Relaxed crystal structures

Mn2Fe3Ga3 (C2/m), relaxed in r2SCAN:
{"group": "C2/m", "cell": {"a": 8.185, "b": 3.787, "c": 7.585, "beta": 116.49}, "sites": [["Mn", "4i", 0.2492, 0, 0.3649], ["Fe", "2a", 0, 0, 0], ["Fe", "4i", 0.2402, 0, 0.8802], ["Ga", "2c", 0, 0, 0.5], ["Ga", "4i", 0.4963, 0, 0.7668]]}
